Relaxed structures from a DFT study of Re on Al's site at the 1/2⟨110⟩ edge dislocation in Al (Fm-3m)

They can include metastable forms and reference structures, such as a clean host or a free molecule. Learned potentials proposed many of the starting structures, and made any amorphous part.

The defect in the dipole's cell (Al743Re), relaxed in PBEsol with the first 502 atoms held:
744
Lattice="44.2214 0 0 0.0733 27.8419 2.4589 0 0 9.8355" pbc="T T T"
Al 5.705 1.381 0.748
Al 17.616 1.38 0.744
Al 8.663 1.494 0.717
Al 11.652 1.538 0.703
Al 14.649 1.497 0.713
Al 26.454 0.918 0.82
Al 23.516 1.069 0.798
Al 2.763 1.239 0.775
Al 20.571 1.227 0.774
Al 23.913 7.932 0.781
Al 21.132 8.079 0.795
Al 18.395 8.247 0.841
Al 4.997 8.258 0.827
Al 7.69 8.405 0.917
Al 15.707 8.394 0.939
Al 10.361 8.413 1.019
Al 13.035 8.398 1.031
Al 7.086 3.719 1.524
Al 16.238 3.718 1.517
Al 10.112 3.793 1.476
Al 13.195 3.79 1.47
Al 25.085 3.265 1.61
Al 22.164 3.411 1.589
Al 4.118 3.578 1.564
Al 19.221 3.568 1.561
Al 25.406 10.202 1.598
Al 22.637 10.352 1.61
Al 3.505 10.539 1.625
Al 19.889 10.521 1.634
Al 28.343 17.11 1.567
Al 25.61 17.272 1.602
Al 22.864 17.443 1.628
Al 0.529 17.454 1.637
Al 3.306 17.599 1.646
Al 20.097 17.596 1.641
Al 6.101 17.719 1.649
Al 17.312 17.719 1.646
Al 8.904 17.8 1.65
Al 11.71 17.828 1.65
Al 14.514 17.8 1.649
Al 6.241 10.697 1.658
Al 17.155 10.689 1.668
Al 8.977 10.79 1.696
Al 11.7 10.8 1.716
Al 14.421 10.78 1.704
Al 11.655 6.036 2.095
Al 8.524 6.027 2.199
Al 14.783 6.018 2.173
Al 32.456 19.421 2.204
Al 35.13 19.397 2.23
Al 5.454 5.922 2.335
Al 17.883 5.912 2.322
Al 29.784 19.413 2.287
Al 37.802 19.424 2.337
Al 23.745 5.62 2.411
Al 20.845 5.761 2.386
Al 24.095 12.63 2.425
Al 21.346 12.799 2.448
Al 27.1 19.546 2.389
Al 40.5 19.578 2.42
Al 24.37 19.717 2.442
Al 1.468 26.739 2.443
Al 22.008 26.727 2.445
Al 4.394 26.88 2.424
Al 19.069 26.879 2.423
Al 7.321 27.003 2.404
Al 16.133 27.007 2.401
Al 4.802 12.976 2.467
Al 18.598 12.964 2.473
Al 7.563 13.094 2.491
Al 10.326 13.146 2.512
Al 13.083 13.143 2.515
Al 15.841 13.085 2.497
Al 43.249 19.729 2.456
Al 1.818 19.867 2.466
Al 21.592 19.866 2.459
Al 4.633 19.992 2.464
Al 18.784 19.995 2.46
Al 7.463 20.091 2.46
Al 10.297 20.148 2.455
Al 13.13 20.15 2.454
Al 15.961 20.096 2.456
Al 27.911 26.417 2.5
Al 24.955 26.569 2.469
Al 22.045 1.147 3.245
Al 4.233 1.311 3.221
Al 19.095 1.305 3.219
Al 7.181 1.444 3.191
Al 16.135 1.446 3.186
Al 10.153 1.526 3.166
Al 13.155 1.528 3.164
Al 22.517 8.003 3.244
Al 25.527 14.91 3.235
Al 24.986 0.992 3.268
Al 19.757 8.16 3.271
Al 6.349 8.34 3.325
Al 17.047 8.333 3.343
Al 22.78 15.08 3.26
Al 20.027 15.244 3.281
Al 3.373 15.255 3.282
Al 6.145 15.385 3.292
Al 17.263 15.379 3.293
Al 8.927 15.467 3.3
Al 11.709 15.494 3.305
Al 14.488 15.464 3.302
Al 26.151 21.96 3.344
Al 41.551 21.98 3.324
Al 0.233 22.114 3.297
Al 23.22 22.108 3.301
Al 3.112 22.243 3.283
Al 20.329 22.245 3.282
Al 5.983 22.359 3.272
Al 8.851 22.444 3.263
Al 14.583 22.448 3.261
Al 17.453 22.364 3.269
Al 11.717 22.477 3.258
Al 9.027 8.428 3.433
Al 38.572 21.845 3.403
Al 11.697 8.394 3.499
Al 14.37 8.41 3.452
Al 29.195 21.825 3.464
Al 32.335 21.783 3.596
Al 35.453 21.777 3.557
Al 11.652 3.796 3.923
Al 20.697 3.488 4.035
Al 17.735 3.647 4
Al 5.596 3.651 4.005
Al 8.59 3.769 3.958
Al 14.726 3.768 3.95
Al 29.711 17.058 4.007
Al 26.977 17.185 4.044
Al 23.627 3.337 4.059
Al 24.019 10.274 4.062
Al 21.261 10.434 4.079
Al 4.874 10.62 4.099
Al 18.521 10.609 4.109
Al 15.787 10.747 4.146
Al 7.609 10.757 4.136
Al 24.239 17.359 4.075
Al 43.371 17.377 4.088
Al 1.915 17.529 4.102
Al 21.483 17.522 4.095
Al 4.702 17.663 4.107
Al 18.706 17.662 4.103
Al 7.502 17.765 4.108
Al 10.307 17.821 4.109
Al 13.113 17.821 4.108
Al 15.914 17.766 4.107
Al 39.931 24.183 4.148
Al 24.828 24.307 4.126
Al 42.873 24.327 4.119
Al 1.567 24.467 4.101
Al 21.895 24.46 4.102
Al 4.472 24.598 4.084
Al 18.979 24.6 4.082
Al 7.372 24.71 4.068
Al 16.072 24.715 4.065
Al 10.271 24.779 4.057
Al 13.17 24.782 4.056
Al 10.341 10.801 4.169
Al 13.059 10.794 4.173
Al 30.812 24.04 4.214
Al 33.891 24.019 4.233
Al 27.795 24.149 4.164
Al 36.945 24.056 4.194
Al 10.096 6.039 4.586
Al 13.213 6.032 4.57
Al 6.968 5.985 4.738
Al 16.353 5.978 4.715
Al 31.12 19.407 4.694
Al 33.794 19.418 4.661
Al 36.464 19.389 4.739
Al 19.376 5.836 4.822
Al 3.973 5.853 4.828
Al 28.445 19.463 4.802
Al 39.144 19.496 4.844
Al 11.724 27.094 4.846
Al 25.187 5.554 4.878
Al 22.299 5.689 4.859
Al 25.473 12.552 4.875
Al 22.72 12.714 4.894
Al 3.424 12.899 4.914
Al 19.973 12.884 4.919
Al 6.181 13.042 4.938
Al 17.221 13.032 4.944
Al 25.742 19.634 4.881
Al 41.868 19.656 4.902
Al 0.419 19.799 4.922
Al 22.986 19.793 4.912
Al 3.223 19.931 4.925
Al 20.191 19.933 4.919
Al 6.047 20.046 4.921
Al 17.374 20.05 4.917
Al 8.88 20.126 4.916
Al 14.546 20.129 4.914
Al 11.713 20.156 4.913
Al 26.432 26.49 4.943
Al 23.481 26.648 4.915
Al 44.226 26.667 4.911
Al 2.931 26.811 4.892
Al 20.538 26.804 4.893
Al 5.857 26.946 4.872
Al 17.601 26.947 4.871
Al 8.787 27.05 4.854
Al 14.664 27.054 4.852
Al 8.945 13.128 4.961
Al 14.462 13.121 4.967
Al 11.705 13.151 4.976
Al 29.393 26.355 4.975
Al 8.663 1.494 5.635
Al 11.652 1.538 5.621
Al 14.649 1.497 5.631
Al 26.454 0.919 5.738
Al 23.516 1.069 5.716
Al 2.763 1.239 5.692
Al 20.571 1.227 5.692
Al 5.705 1.381 5.666
Al 17.616 1.38 5.662
Al 23.913 7.932 5.698
Al 21.132 8.079 5.712
Al 4.997 8.258 5.745
Al 26.903 14.833 5.681
Al 24.154 14.994 5.707
Al 1.99 15.178 5.734
Al 21.405 15.164 5.73
Al 4.758 15.325 5.746
Al 18.647 15.317 5.747
Al 1.674 22.179 5.749
Al 21.772 22.178 5.749
Al 4.548 22.304 5.736
Al 18.89 22.308 5.734
Al 7.418 22.407 5.726
Al 16.018 22.412 5.723
Al 10.284 22.468 5.719
Al 13.15 22.47 5.718
Al 18.395 8.247 5.759
Al 7.69 8.405 5.835
Al 7.536 15.433 5.756
Al 15.876 15.428 5.757
Al 10.318 15.488 5.762
Al 13.099 15.486 5.763
Al 27.652 21.885 5.85
Al 40.076 21.911 5.812
Al 24.678 22.036 5.776
Al 43.008 22.048 5.767
Al 10.361 8.413 5.937
Al 13.035 8.397 5.948
Al 15.707 8.394 5.856
Al 37.025 21.797 5.938
Al 30.769 21.792 6.005
Al 33.892 21.778 6.059
Al 7.086 3.719 6.442
Al 16.238 3.718 6.435
Al 10.112 3.792 6.393
Al 13.195 3.789 6.388
Al 25.085 3.265 6.528
Al 22.164 3.411 6.507
Al 4.118 3.578 6.481
Al 19.221 3.568 6.479
Al 25.406 10.202 6.516
Al 22.637 10.352 6.528
Al 3.505 10.539 6.543
Al 28.343 17.11 6.485
Al 25.61 17.272 6.52
Al 22.864 17.443 6.545
Al 20.435 24.532 6.55
Al 5.922 24.658 6.534
Al 17.525 24.662 6.532
Al 8.822 24.752 6.52
Al 11.72 24.79 6.514
Al 14.621 24.756 6.518
Al 19.889 10.521 6.552
Al 6.241 10.697 6.576
Al 17.155 10.689 6.586
Al 8.977 10.79 6.614
Al 11.7 10.8 6.634
Al 14.421 10.78 6.622
Al 0.529 17.454 6.555
Al 3.306 17.599 6.564
Al 20.097 17.596 6.559
Al 6.101 17.719 6.567
Al 17.312 17.719 6.564
Al 8.904 17.8 6.567
Al 11.71 17.828 6.567
Al 14.514 17.8 6.566
Al 29.296 24.082 6.648
Al 38.444 24.113 6.628
Al 26.307 24.227 6.601
Al 41.407 24.255 6.591
Al 0.112 24.398 6.568
Al 23.359 24.385 6.572
Al 3.02 24.534 6.551
Al 32.348 24.023 6.691
Al 35.428 24.026 6.677
Al 11.655 6.036 7.013
Al 8.525 6.027 7.116
Al 14.782 6.018 7.09
Al 32.456 19.421 7.122
Al 35.13 19.397 7.148
Al 17.883 5.912 7.24
Al 29.784 19.413 7.205
Al 23.745 5.62 7.328
Al 20.845 5.761 7.304
Al 5.454 5.922 7.253
Al 24.095 12.63 7.343
Al 37.801 19.424 7.254
Al 27.1 19.546 7.307
Al 40.499 19.578 7.338
Al 4.394 26.88 7.342
Al 19.069 26.879 7.341
Al 7.321 27.003 7.321
Al 16.133 27.007 7.319
Al 10.255 27.081 7.307
Al 13.195 27.084 7.307
Al 21.346 12.799 7.365
Al 4.802 12.976 7.385
Al 18.598 12.964 7.391
Al 7.563 13.094 7.408
Al 10.326 13.146 7.43
Al 13.083 13.143 7.433
Al 15.841 13.085 7.415
Al 24.37 19.717 7.36
Al 43.249 19.729 7.374
Al 1.818 19.867 7.383
Al 21.592 19.866 7.376
Al 4.633 19.992 7.382
Al 18.784 19.995 7.377
Al 7.463 20.091 7.377
Al 10.297 20.148 7.373
Al 13.13 20.15 7.372
Al 15.961 20.096 7.374
Al 27.911 26.417 7.418
Al 24.955 26.569 7.387
Al 1.468 26.739 7.361
Al 22.008 26.727 7.363
Al 4.233 1.311 8.139
Al 19.095 1.305 8.136
Al 7.181 1.444 8.108
Al 16.135 1.446 8.104
Al 10.153 1.526 8.083
Al 13.154 1.528 8.081
Al 24.986 0.992 8.185
Al 22.045 1.147 8.163
Al 22.518 8.003 8.161
Al 19.757 8.159 8.188
Al 6.349 8.34 8.242
Al 25.527 14.91 8.153
Al 22.78 15.08 8.178
Al 20.027 15.244 8.198
Al 3.373 15.255 8.199
Al 6.145 15.385 8.21
Al 17.263 15.379 8.211
Al 8.927 15.467 8.218
Al 11.709 15.494 8.223
Al 14.488 15.464 8.22
Al 41.551 21.98 8.242
Al 0.233 22.114 8.215
Al 23.22 22.108 8.219
Al 3.112 22.243 8.201
Al 20.329 22.245 8.2
Al 5.983 22.359 8.19
Al 8.851 22.444 8.18
Al 14.583 22.448 8.178
Al 17.453 22.364 8.187
Al 11.717 22.477 8.176
Al 17.047 8.334 8.26
Al 38.571 21.845 8.321
Al 26.151 21.96 8.262
Al 9.026 8.428 8.35
Al 11.697 8.394 8.416
Al 14.37 8.41 8.369
Al 29.195 21.825 8.382
Al 32.335 21.783 8.514
Al 35.454 21.777 8.475
Al 11.652 3.796 8.841
Al 17.735 3.647 8.917
Al 5.597 3.651 8.922
Al 8.59 3.769 8.875
Al 14.726 3.768 8.867
Al 29.711 17.058 8.924
Al 23.627 3.337 8.976
Al 20.697 3.488 8.953
Al 24.019 10.274 8.979
Al 21.261 10.434 8.996
Al 4.874 10.62 9.017
Al 18.522 10.609 9.026
Al 26.977 17.185 8.961
Al 24.239 17.359 8.993
Al 43.371 17.377 9.005
Al 1.915 17.529 9.019
Al 21.483 17.522 9.012
Al 4.702 17.663 9.024
Al 18.706 17.662 9.021
Al 7.502 17.765 9.025
Al 10.307 17.821 9.026
Al 13.113 17.821 9.025
Al 15.914 17.766 9.024
Al 24.828 24.307 9.044
Al 42.874 24.327 9.037
Al 1.567 24.467 9.018
Al 21.895 24.46 9.019
Al 4.472 24.598 9.001
Al 18.979 24.6 8.999
Al 7.372 24.71 8.985
Al 16.072 24.715 8.983
Al 10.271 24.779 8.975
Al 13.17 24.782 8.974
Al 15.787 10.747 9.063
Al 7.609 10.757 9.053
Al 10.341 10.801 9.086
Al 13.059 10.794 9.09
Al 30.812 24.04 9.132
Al 27.795 24.149 9.081
Al 36.945 24.057 9.111
Al 39.931 24.182 9.066
Al 33.891 24.019 9.151
Al 10.095 6.039 9.503
Al 13.213 6.032 9.488
Al 16.352 5.978 9.631
Al 31.12 19.407 9.612
Al 33.794 19.418 9.578
Al 19.376 5.836 9.739
Al 3.973 5.853 9.745
Al 6.968 5.985 9.654
Al 36.464 19.389 9.656
Al 28.445 19.463 9.719
Al 25.187 5.554 9.795
Al 22.299 5.689 9.777
Al 25.473 12.552 9.792
Al 22.72 12.714 9.812
Al 3.424 12.899 9.832
Al 19.973 12.884 9.837
Al 39.145 19.496 9.761
Al 25.742 19.634 9.798
Al 41.868 19.656 9.819
Al 0.419 19.799 9.839
Al 22.986 19.793 9.829
Al 3.223 19.932 9.842
Al 20.191 19.933 9.836
Al 6.047 20.046 9.838
Al 17.374 20.05 9.834
Al 8.88 20.126 9.833
Al 14.546 20.129 9.831
Al 11.713 20.156 9.83
Al 23.481 26.648 9.833
Al 44.226 26.667 9.828
Al 2.931 26.811 9.81
Al 20.538 26.804 9.81
Al 5.857 26.946 9.79
Al 17.601 26.948 9.788
Al 8.787 27.05 9.771
Al 11.724 27.094 9.764
Al 14.664 27.054 9.77
Al 6.181 13.042 9.855
Al 17.221 13.032 9.861
Al 8.945 13.128 9.878
Al 14.462 13.122 9.884
Al 11.705 13.151 9.893
Al 29.393 26.355 9.893
Al 26.432 26.49 9.86
Al 26.903 14.833 10.599
Al 24.154 14.994 10.624
Al 21.405 15.164 10.648
Al 7.418 22.407 10.643
Al 16.018 22.412 10.64
Al 10.284 22.468 10.636
Al 13.15 22.47 10.635
Al 1.99 15.178 10.651
Al 4.758 15.325 10.664
Al 18.647 15.317 10.664
Al 7.536 15.433 10.673
Al 15.876 15.428 10.674
Al 10.318 15.488 10.68
Al 13.099 15.486 10.681
Al 40.076 21.911 10.729
Al 24.677 22.036 10.693
Al 43.008 22.048 10.684
Al 1.674 22.179 10.666
Al 21.772 22.178 10.667
Al 4.548 22.304 10.654
Al 18.89 22.308 10.651
Al 27.652 21.885 10.767
Al 30.769 21.792 10.922
Al 37.025 21.797 10.855
Al 33.892 21.778 10.976
Al 17.525 24.662 11.449
Al 8.822 24.751 11.437
Al 11.72 24.79 11.431
Al 14.621 24.756 11.435
Al 38.444 24.113 11.545
Al 26.307 24.227 11.519
Al 41.407 24.255 11.508
Al 0.112 24.398 11.485
Al 23.359 24.385 11.489
Al 3.02 24.534 11.468
Al 20.435 24.532 11.468
Al 5.922 24.658 11.452
Al 32.348 24.023 11.608
Al 35.428 24.026 11.594
Al 29.296 24.082 11.565
Al 10.255 27.081 12.225
Al 13.195 27.084 12.224
Al 29.397 0.8 0.841
Al 38.192 0.837 0.837
Al 41.12 0.96 0.817
Al 44.048 1.098 0.795
Al 29.562 7.707 0.782
Al 32.421 7.676 0.801
Al 38.004 7.726 0.845
Al 26.731 7.804 0.783
Al 40.834 7.846 0.788
Al 43.676 7.962 0.771
Al 2.248 8.104 0.788
Al 32.336 0.736 0.855
Al 35.274 0.751 0.851
Al 35.257 7.669 0.852
Al 31.078 17.03 1.534
Al 33.796 17.016 1.525
Al 33.801 3.037 1.648
Al 27.995 3.139 1.628
Al 30.905 3.061 1.639
Al 36.695 3.125 1.639
Al 39.591 3.183 1.627
Al 42.493 3.306 1.603
Al 1.187 3.435 1.588
Al 30.988 10.01 1.586
Al 33.765 10.009 1.576
Al 36.602 9.952 1.636
Al 28.197 10.079 1.595
Al 39.433 10.129 1.579
Al 42.201 10.234 1.591
Al 0.749 10.375 1.605
Al 36.522 17.03 1.552
Al 39.258 17.136 1.587
Al 41.995 17.297 1.618
Al 29.505 5.394 2.432
Al 26.63 5.493 2.426
Al 40.928 5.542 2.433
Al 43.835 5.652 2.404
Al 2.508 5.785 2.388
Al 32.4 12.33 2.395
Al 35.19 12.284 2.396
Al 37.964 12.345 2.406
Al 29.628 12.374 2.402
Al 26.856 12.481 2.41
Al 40.746 12.509 2.416
Al 43.508 12.653 2.429
Al 2.046 12.818 2.446
Al 32.405 5.363 2.452
Al 35.274 5.421 2.462
Al 38.051 5.482 2.455
Al 30.882 26.31 2.529
Al 33.882 26.284 2.539
Al 36.864 26.334 2.522
Al 39.816 26.456 2.492
Al 42.757 26.596 2.463
Al 1.297 1.167 3.244
Al 30.974 7.679 3.244
Al 33.875 7.664 3.245
Re 36.631 7.697 3.248
Al 28.145 7.753 3.242
Al 39.385 7.776 3.238
Al 25.318 7.866 3.239
Al 42.274 7.899 3.234
Al 0.856 8.033 3.237
Al 31.042 14.687 3.191
Al 33.803 14.657 3.183
Al 36.558 14.655 3.202
Al 28.281 14.768 3.212
Al 39.315 14.783 3.222
Al 42.076 14.935 3.249
Al 33.81 0.733 3.312
Al 30.861 0.752 3.303
Al 36.734 0.815 3.301
Al 27.923 0.852 3.29
Al 39.654 0.895 3.283
Al 42.59 1.022 3.259
Al 3.63 8.179 3.261
Al 0.611 15.098 3.267
Al 2.648 3.507 4.035
Al 35.236 9.935 4.031
Al 32.428 9.975 4.037
Al 37.967 9.992 4.03
Al 40.767 10.146 4.04
Al 32.44 17.014 3.985
Al 35.159 17.012 3.992
Al 37.887 17.067 4.026
Al 32.344 3.029 4.1
Al 29.452 3.091 4.093
Al 35.253 3.09 4.1
Al 26.542 3.2 4.079
Al 38.142 3.164 4.091
Al 41.055 3.229 4.071
Al 43.948 3.368 4.054
Al 29.601 10.039 4.054
Al 26.802 10.137 4.054
Al 43.578 10.302 4.061
Al 2.126 10.457 4.073
Al 40.623 17.209 4.065
Al 33.798 12.316 4.85
Al 33.763 5.322 4.913
Al 28.067 5.442 4.89
Al 30.929 5.361 4.902
Al 36.664 5.449 4.853
Al 39.57 5.451 4.901
Al 42.407 5.587 4.878
Al 1.058 5.721 4.857
Al 31.019 12.337 4.858
Al 36.579 12.3 4.853
Al 28.24 12.422 4.864
Al 39.357 12.439 4.865
Al 42.127 12.571 4.88
Al 0.669 12.737 4.895
Al 41.287 26.526 4.935
Al 32.381 26.287 4.995
Al 35.382 26.301 4.991
Al 38.338 26.391 4.966
Al 35.255 7.679 5.64
Al 38.007 7.736 5.634
Al 32.423 14.661 5.64
Al 35.181 14.661 5.647
Al 38.197 0.83 5.745
Al 41.125 0.954 5.731
Al 44.052 1.094 5.712
Al 29.563 7.713 5.706
Al 32.419 7.654 5.693
Al 26.731 7.806 5.698
Al 40.838 7.825 5.68
Al 43.676 7.968 5.695
Al 2.247 8.105 5.704
Al 29.664 14.714 5.657
Al 37.935 14.724 5.669
Al 40.695 14.848 5.692
Al 43.45 15.012 5.716
Al 32.333 0.73 5.768
Al 35.271 0.746 5.761
Al 29.393 0.795 5.758
Al 33.798 17.008 6.441
Al 27.995 3.14 6.544
Al 36.695 3.077 6.546
Al 39.6 3.169 6.544
Al 42.502 3.294 6.526
Al 1.187 3.437 6.503
Al 31.019 9.996 6.496
Al 33.833 9.975 6.493
Al 28.199 10.082 6.512
Al 39.37 10.093 6.49
Al 42.172 10.218 6.498
Al 0.746 10.38 6.523
Al 31.078 17.029 6.451
Al 36.522 17.028 6.467
Al 39.256 17.129 6.503
Al 41.995 17.295 6.536
Al 30.897 3.049 6.561
Al 33.797 3.026 6.565
Al 36.603 10.035 6.574
Al 35.232 5.373 7.307
Al 38.095 5.437 7.299
Al 26.625 5.492 7.342
Al 43.838 5.654 7.327
Al 2.513 5.785 7.303
Al 32.408 12.317 7.31
Al 35.186 12.333 7.318
Al 29.628 12.37 7.318
Al 37.969 12.392 7.326
Al 26.856 12.481 7.329
Al 40.743 12.499 7.33
Al 43.51 12.65 7.345
Al 32.362 5.343 7.373
Al 29.502 5.396 7.357
Al 40.973 5.524 7.351
Al 2.047 12.818 7.363
Al 30.882 26.31 7.447
Al 36.864 26.336 7.436
Al 39.819 26.451 7.407
Al 42.757 26.595 7.379
Al 33.881 26.279 7.455
Al 31.044 14.683 8.106
Al 33.8 14.665 8.098
Al 36.557 14.686 8.12
Al 28.283 14.765 8.127
Al 39.318 14.787 8.139
Al 33.802 0.726 8.232
Al 30.866 0.755 8.226
Al 36.735 0.783 8.216
Al 27.927 0.855 8.209
Al 39.661 0.887 8.204
Al 42.584 1.025 8.183
Al 1.293 1.169 8.163
Al 30.973 7.681 8.164
Al 33.805 7.661 8.165
Al 36.631 7.697 8.16
Al 28.138 7.753 8.159
Al 39.456 7.782 8.152
Al 25.319 7.866 8.156
Al 42.277 7.899 8.15
Al 0.863 8.033 8.155
Al 3.63 8.178 8.179
Al 42.073 14.932 8.163
Al 0.608 15.095 8.183
Al 32.439 17.019 8.902
Al 35.158 17.011 8.91
Al 37.889 17.067 8.945
Al 32.353 3.041 9.024
Al 35.247 3.044 9.01
Al 29.45 3.096 9.012
Al 38.146 3.118 8.999
Al 26.542 3.2 8.995
Al 41.041 3.241 8.994
Al 43.95 3.372 8.973
Al 2.648 3.507 8.953
Al 29.595 10.039 8.967
Al 32.391 9.994 8.955
Al 35.202 9.982 9.016
Al 38.002 10.041 9.017
Al 26.798 10.137 8.974
Al 40.804 10.168 8.957
Al 43.585 10.303 8.972
Al 2.131 10.458 8.992
Al 40.624 17.214 8.98
Al 36.662 5.369 9.744
Al 28.067 5.438 9.807
Al 30.961 5.375 9.832
Al 33.839 5.357 9.838
Al 39.488 5.484 9.82
Al 42.374 5.6 9.805
Al 1.059 5.718 9.774
Al 31.012 12.347 9.771
Al 33.794 12.325 9.766
Al 28.239 12.422 9.783
Al 36.577 12.355 9.784
Al 39.358 12.446 9.781
Al 42.131 12.581 9.795
Al 0.67 12.737 9.814
Al 32.378 26.284 9.913
Al 35.377 26.301 9.909
Al 38.343 26.39 9.882
Al 41.29 26.523 9.852
Al 29.662 14.718 10.576
Al 32.422 14.667 10.56
Al 35.178 14.671 10.572
Al 37.938 14.731 10.593
Al 40.697 14.855 10.613
Al 43.453 15.015 10.634
